Relaxed structures from a DFT study of these cases:
- the reaction MoF5* + H2 → MoHF4* + HF on methylated amorphous SiO2 (a model of SiOCH), with 2.8 Si-CH3 and 1.4 OH per nm², carrying the product of O-H* + MoF6 → O-MoF5* + HF
- H2 adsorbed on methylated amorphous SiO2 (a model of SiOCH), with 2.8 Si-CH3 and 1.4 OH per nm², carrying the product of O-H* + MoF6 → O-MoF5* + HF

They can include metastable forms and reference structures, such as a clean host or a free molecule. Learned potentials proposed many of the starting structures, and made any amorphous part.

A slab (C4F5H19MoO56Si29), relaxed in r2SCAN+rVV10 with the first 34 atoms held:
114
Lattice="12.0481 0 0 -0.1842 12.0409 0 0 0 27.5" pbc="T T F"
H 6.495 8.504 6
H 1.397 2.37 6.221
H 5.891 4.253 6.189
H 11.44 11.547 6.236
O 0.269 11.59 6.618
O 0.771 2.226 6.933
O 8.161 3.645 7.092
H 10.634 4.226 7.212
Si 6.606 3.958 7.436
Si 6.571 8.685 7.449
Si 0.771 0.764 7.654
O 7.192 10.182 7.744
H 2.94 4.14 7.884
Si 9.444 3.98 8.027
O 5.941 2.668 8.148
O 7.549 7.546 8.092
O 5.076 8.57 8.086
O 2.237 0.405 8.21
O 6.488 5.182 8.481
O 9.145 0.083 8.704
O 11.695 0.874 8.784
O 9.067 5.368 8.81
O 3.884 10.753 8.875
O 9.703 2.679 8.951
Si 7.654 6.183 8.968
Si 7.948 10.878 9
Si 3.326 0.06 9.346
Si 10.2 1.178 9.301
Si 4.285 9.267 9.312
O 8.806 9.659 9.647
O 2.968 8.441 9.835
O 6.863 11.426 10.101
O 5.329 9.28 10.562
O 2.308 11.819 10.685
Si 3.014 4.299 9.331
O 3.005 5.893 9.465
O 4.472 1.165 9.66
Si 5.363 2.515 9.667
O 4.385 3.748 9.989
O 1.805 3.592 10.151
O 7.315 6.461 10.517
Si 2.851 7.023 10.58
O 6.536 2.622 10.804
O 10.329 1.094 10.905
Si 9.207 9.483 11.212
O 1.411 6.792 11.293
O 11.734 3.27 11.547
O 10.683 10.038 11.486
O 4.145 7.024 11.572
Si 1.31 3.315 11.671
O 9.027 7.97 11.718
Si 7.093 11.467 11.715
Si 10.466 2.353 11.912
O 9.035 3.162 11.863
Si 4.976 8.393 11.916
Si 7.573 2.413 12.032
Si 7.685 7.089 11.953
Si 2.018 0.288 12.141
O 7.937 0.848 12.069
O 8.184 10.358 12.096
O 1.967 1.923 12.215
O 0.326 11.826 12.366
O 6.419 7.963 12.513
O 1.699 4.575 12.643
O 5.865 11.262 12.741
Si 1.162 6.121 12.758
Si 11.439 10.598 12.797
O 3.989 9.229 12.875
O 8.015 5.962 13.035
O 2.769 11.594 13.233
O 0.244 9.344 13.326
O 10.746 1.832 13.411
O 11.703 6.112 13.36
O 7.059 2.767 13.529
H 9.201 3.892 13.741
O 1.93 7.174 13.743
O 10.386 11.251 13.884
Si 3.362 10.266 13.958
Si 10.253 0.704 14.44
Si 1.131 8.47 14.374
Si 5.96 11.246 14.409
O 9.144 4.262 14.632
Si 8.5 5.768 14.582
H 7.058 9.124 14.725
H 8.281 10.383 14.721
O 6.203 0.733 14.912
O 8.747 1.034 14.852
Si 7.332 1.887 14.91
Si 11.309 6.454 14.947
O 2.269 9.493 14.877
O 9.719 6.789 14.963
O 4.537 10.699 14.952
C 7.276 10.141 15.055
H 6.23 5.456 15.44
O 0.071 7.818 15.404
F 1.68 0.811 15.462
H 11.429 4.126 15.72
C 7.093 6.058 15.725
H 6.799 7.108 15.675
O 11.167 0.879 15.808
H 0.875 5.013 16.068
C 11.833 5.081 16.05
H 7.249 10.159 16.147
F 0.187 10.759 16.433
C 7.174 2.778 16.5
H 6.225 3.312 16.56
H 7.991 3.464 16.698
H 7.347 5.838 16.762
Mo 0.546 0.499 16.889
H 11.504 5.257 17.077
H 7.162 2.013 17.28
F 0.768 2.242 17.431
F 2.049 0.004 17.83
F 11.553 0.224 18.377

A slab (C4F5H21MoO56Si29), relaxed in r2SCAN+rVV10 with the first 34 atoms held:
116
Lattice="12.0481 0 0 -0.1842 12.0409 0 0 0 27.5" pbc="T T F"
H 6.495 8.504 6
H 1.397 2.37 6.221
H 5.891 4.253 6.189
H 11.44 11.547 6.236
O 0.269 11.59 6.618
O 0.771 2.226 6.933
O 8.161 3.645 7.092
H 10.634 4.226 7.212
Si 6.606 3.958 7.436
Si 6.571 8.685 7.449
Si 0.771 0.764 7.654
O 7.192 10.182 7.744
H 2.94 4.14 7.884
Si 9.444 3.98 8.027
O 5.941 2.668 8.148
O 7.549 7.546 8.092
O 5.076 8.57 8.086
O 2.237 0.405 8.21
O 6.488 5.182 8.481
O 9.145 0.083 8.704
O 11.695 0.874 8.784
O 9.067 5.368 8.81
O 3.884 10.753 8.875
O 9.703 2.679 8.951
Si 7.654 6.183 8.968
Si 7.948 10.878 9
Si 3.326 0.06 9.346
Si 10.2 1.178 9.301
Si 4.285 9.267 9.312
O 8.806 9.659 9.647
O 2.968 8.441 9.835
O 6.863 11.426 10.101
O 5.329 9.28 10.562
O 2.308 11.819 10.685
Si 3.015 4.299 9.33
O 3.008 5.893 9.466
O 4.472 1.164 9.66
Si 5.363 2.515 9.668
O 4.385 3.747 9.99
O 1.804 3.593 10.149
O 7.315 6.46 10.518
Si 2.851 7.023 10.581
O 6.535 2.62 10.805
O 10.332 1.096 10.905
Si 9.207 9.482 11.211
O 1.41 6.791 11.292
O 11.732 3.276 11.546
O 10.685 10.035 11.483
O 4.143 7.027 11.575
Si 1.308 3.317 11.669
O 9.027 7.969 11.718
Si 7.094 11.467 11.715
Si 10.466 2.356 11.91
O 9.034 3.163 11.86
Si 4.975 8.396 11.918
Si 7.574 2.412 12.032
Si 7.684 7.09 11.954
Si 2.017 0.288 12.14
O 7.941 0.847 12.067
O 8.185 10.357 12.095
O 1.959 1.923 12.212
O 0.329 11.82 12.369
O 6.418 7.964 12.513
O 1.704 4.575 12.641
O 5.868 11.265 12.743
Si 1.166 6.121 12.758
Si 11.439 10.593 12.796
O 3.989 9.235 12.876
O 8.015 5.966 13.039
O 2.772 11.603 13.236
O 0.239 9.336 13.329
O 10.748 1.833 13.408
O 11.708 6.108 13.364
O 7.065 2.765 13.53
H 9.195 3.894 13.738
O 1.935 7.176 13.74
O 10.382 11.248 13.877
Si 3.362 10.271 13.959
Si 10.258 0.702 14.435
H 3.899 3.206 14.4
Si 1.133 8.468 14.376
Si 5.962 11.245 14.411
O 9.145 4.262 14.629
Si 8.504 5.77 14.585
H 3.94 2.523 14.693
H 7.061 9.122 14.717
H 8.282 10.383 14.727
O 6.212 0.732 14.919
O 8.755 1.033 14.856
Si 7.34 1.887 14.912
O 2.266 9.498 14.876
Si 11.317 6.447 14.952
O 9.727 6.785 14.967
O 4.537 10.704 14.953
C 7.276 10.137 15.055
H 6.23 5.477 15.441
O 0.081 7.809 15.41
F 1.726 0.683 15.593
H 11.416 4.12 15.734
C 7.102 6.064 15.731
H 6.822 7.119 15.695
O 11.186 0.869 15.794
H 0.881 4.987 16.053
C 11.839 5.072 16.053
H 7.244 10.148 16.147
F 0.085 10.692 16.44
C 7.188 2.787 16.497
H 6.27 3.373 16.532
H 8.036 3.431 16.709
H 7.355 5.828 16.765
Mo 0.49 0.415 16.94
H 11.529 5.258 17.084
H 7.119 2.028 17.281
F 0.763 2.142 17.505
F 1.711 11.873 17.978
F 11.4 0.172 18.361

A slab (C4F5H21MoO56Si29), relaxed in r2SCAN+rVV10 with the first 34 atoms held:
116
Lattice="12.0481 0 0 -0.1842 12.0409 0 0 0 27.5" pbc="T T F"
H 6.495 8.504 6
H 1.397 2.37 6.221
H 5.891 4.253 6.189
H 11.44 11.547 6.236
O 0.269 11.59 6.618
O 0.771 2.226 6.933
O 8.161 3.645 7.092
H 10.634 4.226 7.212
Si 6.606 3.958 7.436
Si 6.571 8.685 7.449
Si 0.771 0.764 7.654
O 7.192 10.182 7.744
H 2.94 4.14 7.884
Si 9.444 3.98 8.027
O 5.941 2.668 8.148
O 7.549 7.546 8.092
O 5.076 8.57 8.086
O 2.237 0.405 8.21
O 6.488 5.182 8.481
O 9.145 0.083 8.704
O 11.695 0.874 8.784
O 9.067 5.368 8.81
O 3.884 10.753 8.875
O 9.703 2.679 8.951
Si 7.654 6.183 8.968
Si 7.948 10.878 9
Si 3.326 0.06 9.346
Si 10.2 1.178 9.301
Si 4.285 9.267 9.312
O 8.806 9.659 9.647
O 2.968 8.441 9.835
O 6.863 11.426 10.101
O 5.329 9.28 10.562
O 2.308 11.819 10.685
Si 3.015 4.298 9.33
O 3.008 5.893 9.467
O 4.472 1.164 9.661
Si 5.364 2.515 9.668
O 4.385 3.748 9.989
O 1.806 3.591 10.15
O 7.315 6.46 10.518
Si 2.851 7.023 10.581
O 6.537 2.62 10.804
O 10.331 1.095 10.905
Si 9.206 9.482 11.212
O 1.41 6.79 11.292
O 11.734 3.273 11.546
O 10.685 10.032 11.483
O 4.143 7.027 11.575
Si 1.31 3.315 11.67
O 9.026 7.969 11.718
Si 7.094 11.467 11.715
Si 10.467 2.355 11.911
O 9.035 3.163 11.861
Si 4.974 8.396 11.918
Si 7.575 2.413 12.032
Si 7.683 7.09 11.954
Si 2.016 0.287 12.14
O 7.941 0.848 12.067
O 8.184 10.357 12.095
O 1.962 1.922 12.216
O 0.325 11.821 12.366
O 6.417 7.964 12.513
O 1.704 4.574 12.641
O 5.866 11.268 12.742
Si 1.166 6.119 12.758
Si 11.439 10.592 12.795
O 3.988 9.236 12.874
O 8.013 5.967 13.04
O 2.764 11.6 13.24
O 0.242 9.338 13.328
O 10.748 1.832 13.408
O 11.708 6.105 13.363
O 7.064 2.766 13.529
H 9.194 3.897 13.739
O 1.934 7.174 13.741
O 10.381 11.246 13.875
Si 3.361 10.27 13.96
Si 10.258 0.7 14.434
Si 1.133 8.468 14.375
Si 5.96 11.249 14.41
O 9.144 4.266 14.631
Si 8.503 5.774 14.586
H 7.064 9.126 14.705
H 8.281 10.391 14.735
O 6.209 0.736 14.917
O 8.755 1.033 14.854
Si 7.341 1.887 14.912
Si 11.316 6.446 14.95
O 2.271 9.492 14.877
O 9.727 6.789 14.964
O 4.536 10.705 14.952
C 7.273 10.14 15.052
H 6.226 5.501 15.448
O 0.079 7.809 15.407
F 1.742 0.731 15.65
H 11.417 4.12 15.737
C 7.106 6.075 15.737
H 6.84 7.134 15.708
O 11.187 0.866 15.792
H 0.877 4.993 16.064
C 11.835 5.074 16.057
H 7.235 10.141 16.144
F 0.115 10.686 16.354
C 7.192 2.788 16.497
H 6.277 3.379 16.534
H 8.042 3.428 16.709
H 7.362 5.831 16.769
Mo 0.474 0.386 16.948
H 9.9 9.078 16.977
H 11.518 5.262 17.084
H 7.12 2.028 17.28
F 0.705 2.092 17.591
H 9.719 9.388 17.627
F 1.668 11.813 18.003
F 11.35 0.06 18.325

A slab (C4F5H19MoO56Si29), relaxed in r2SCAN+rVV10 with the first 34 atoms held:
114
Lattice="12.0481 0 0 -0.1842 12.0409 0 0 0 27.5" pbc="T T F"
H 6.495 8.504 6
H 1.397 2.37 6.221
H 5.891 4.253 6.189
H 11.44 11.547 6.236
O 0.269 11.59 6.618
O 0.771 2.226 6.933
O 8.161 3.645 7.092
H 10.634 4.226 7.212
Si 6.606 3.958 7.436
Si 6.571 8.685 7.449
Si 0.771 0.764 7.654
O 7.192 10.182 7.744
H 2.94 4.14 7.884
Si 9.444 3.98 8.027
O 5.941 2.668 8.148
O 7.549 7.546 8.092
O 5.076 8.57 8.086
O 2.237 0.405 8.21
O 6.488 5.182 8.481
O 9.145 0.083 8.704
O 11.695 0.874 8.784
O 9.067 5.368 8.81
O 3.884 10.753 8.875
O 9.703 2.679 8.951
Si 7.654 6.183 8.968
Si 7.948 10.878 9
Si 3.326 0.06 9.346
Si 10.2 1.178 9.301
Si 4.285 9.267 9.312
O 8.806 9.659 9.647
O 2.968 8.441 9.835
O 6.863 11.426 10.101
O 5.329 9.28 10.562
O 2.308 11.819 10.685
Si 3.015 4.298 9.331
O 3.007 5.893 9.466
O 4.472 1.164 9.66
Si 5.364 2.515 9.668
O 4.385 3.748 9.989
O 1.806 3.591 10.15
O 7.315 6.461 10.518
Si 2.851 7.023 10.581
O 6.537 2.621 10.804
O 10.331 1.095 10.905
Si 9.207 9.482 11.212
O 1.411 6.79 11.293
O 11.734 3.272 11.547
O 10.684 10.035 11.484
O 4.144 7.026 11.574
Si 1.311 3.315 11.67
O 9.027 7.97 11.718
Si 7.094 11.467 11.715
Si 10.467 2.354 11.911
O 9.036 3.162 11.863
Si 4.975 8.395 11.918
Si 7.575 2.412 12.032
Si 7.684 7.09 11.953
Si 2.018 0.287 12.14
O 7.941 0.848 12.066
O 8.184 10.357 12.096
O 1.964 1.922 12.216
O 0.328 11.821 12.367
O 6.418 7.964 12.513
O 1.704 4.574 12.641
O 5.867 11.267 12.743
Si 1.167 6.12 12.759
Si 11.44 10.593 12.796
O 3.989 9.233 12.877
O 8.014 5.965 13.038
O 2.77 11.598 13.235
O 0.241 9.336 13.327
O 10.75 1.83 13.409
O 11.708 6.107 13.363
O 7.062 2.764 13.529
H 9.196 3.895 13.736
O 1.935 7.175 13.741
O 10.386 11.247 13.88
Si 3.362 10.269 13.96
Si 10.258 0.701 14.437
Si 1.133 8.467 14.375
Si 5.96 11.247 14.411
O 9.143 4.262 14.628
Si 8.503 5.77 14.584
H 7.065 9.125 14.702
H 8.281 10.39 14.731
O 6.208 0.733 14.919
O 8.753 1.03 14.851
Si 7.34 1.885 14.911
O 2.266 9.497 14.877
Si 11.315 6.447 14.95
O 9.726 6.786 14.964
O 4.536 10.702 14.953
C 7.275 10.138 15.051
H 6.226 5.488 15.438
O 0.08 7.809 15.408
F 1.713 0.69 15.573
H 11.416 4.12 15.728
C 7.102 6.067 15.731
H 6.829 7.124 15.698
O 11.18 0.872 15.799
H 0.876 4.99 16.061
C 11.834 5.071 16.053
H 7.239 10.137 16.143
C 7.194 2.784 16.498
H 6.278 3.374 16.539
F 0.091 10.701 16.46
H 8.044 3.427 16.707
H 7.353 5.825 16.764
Mo 0.495 0.431 16.938
H 11.516 5.254 17.081
H 7.127 2.025 17.28
F 0.764 2.165 17.486
F 1.732 11.913 17.967
F 11.418 0.195 18.372

A slab (C4F4H20MoO56Si29), relaxed in r2SCAN+rVV10 with the first 34 atoms held:
114
Lattice="12.0481 0 0 -0.1842 12.0409 0 0 0 27.5" pbc="T T F"
H 6.495 8.504 6
H 1.397 2.37 6.221
H 5.891 4.253 6.189
H 11.44 11.547 6.236
O 0.269 11.59 6.618
O 0.771 2.226 6.933
O 8.161 3.645 7.092
H 10.634 4.226 7.212
Si 6.606 3.958 7.436
Si 6.571 8.685 7.449
Si 0.771 0.764 7.654
O 7.192 10.182 7.744
H 2.94 4.14 7.884
Si 9.444 3.98 8.027
O 5.941 2.668 8.148
O 7.549 7.546 8.092
O 5.076 8.57 8.086
O 2.237 0.405 8.21
O 6.488 5.182 8.481
O 9.145 0.083 8.704
O 11.695 0.874 8.784
O 9.067 5.368 8.81
O 3.884 10.753 8.875
O 9.703 2.679 8.951
Si 7.654 6.183 8.968
Si 7.948 10.878 9
Si 3.326 0.06 9.346
Si 10.2 1.178 9.301
Si 4.285 9.267 9.312
O 8.806 9.659 9.647
O 2.968 8.441 9.835
O 6.863 11.426 10.101
O 5.329 9.28 10.562
O 2.308 11.819 10.685
Si 3.013 4.305 9.327
O 3.027 5.9 9.46
O 4.475 1.161 9.66
Si 5.362 2.514 9.668
O 4.375 3.741 9.991
O 1.787 3.625 10.141
O 7.312 6.464 10.518
Si 2.854 7.023 10.578
O 6.531 2.625 10.809
O 10.326 1.093 10.904
Si 9.202 9.485 11.213
O 1.411 6.787 11.282
O 11.728 3.27 11.548
O 10.678 10.04 11.485
O 4.138 7.032 11.583
Si 1.303 3.324 11.66
O 9.022 7.973 11.721
Si 7.09 11.469 11.715
Si 10.461 2.35 11.914
O 9.032 3.164 11.857
Si 4.97 8.401 11.919
Si 7.573 2.415 12.034
Si 7.678 7.093 11.954
Si 2.009 0.302 12.132
O 7.935 0.85 12.064
O 8.179 10.358 12.098
O 1.981 1.933 12.169
O 0.316 11.841 12.345
O 6.412 7.967 12.516
O 1.694 4.576 12.642
Si 1.163 6.121 12.748
O 5.861 11.269 12.742
Si 11.44 10.608 12.788
O 3.978 9.249 12.869
O 8.009 5.968 13.039
O 0.26 9.355 13.306
O 2.738 11.617 13.257
O 10.734 1.831 13.411
O 11.702 6.126 13.35
O 7.072 2.763 13.536
H 9.194 3.891 13.732
O 1.934 7.176 13.731
O 10.405 11.247 13.895
Si 3.352 10.28 13.956
Si 1.134 8.471 14.354
Si 5.955 11.252 14.41
Si 10.276 0.703 14.459
O 9.159 4.268 14.621
Si 8.502 5.769 14.582
H 7.042 9.12 14.714
H 8.267 10.379 14.726
O 6.208 0.736 14.921
O 8.755 1.01 14.85
F 1.256 1.75 14.885
Si 7.353 1.877 14.914
Si 11.312 6.461 14.936
O 2.26 9.5 14.879
O 4.523 10.718 14.95
O 9.722 6.79 14.966
C 7.261 10.134 15.053
H 6.233 5.462 15.443
O 0.071 7.831 15.39
H 11.406 4.141 15.691
C 7.102 6.054 15.732
H 6.816 7.107 15.696
H 0.83 11.742 15.739
O 11.163 0.895 15.832
H 0.889 4.985 16.008
C 11.849 5.079 16.027
H 7.23 10.144 16.146
C 7.214 2.776 16.502
Mo 0.789 1.135 16.576
H 6.289 3.35 16.554
H 8.057 3.429 16.703
H 7.358 5.819 16.766
F 1.991 2.47 17.022
H 11.551 5.254 17.064
H 7.168 2.015 17.285
F 1.756 0.021 17.677
F 11.852 1.495 18.1
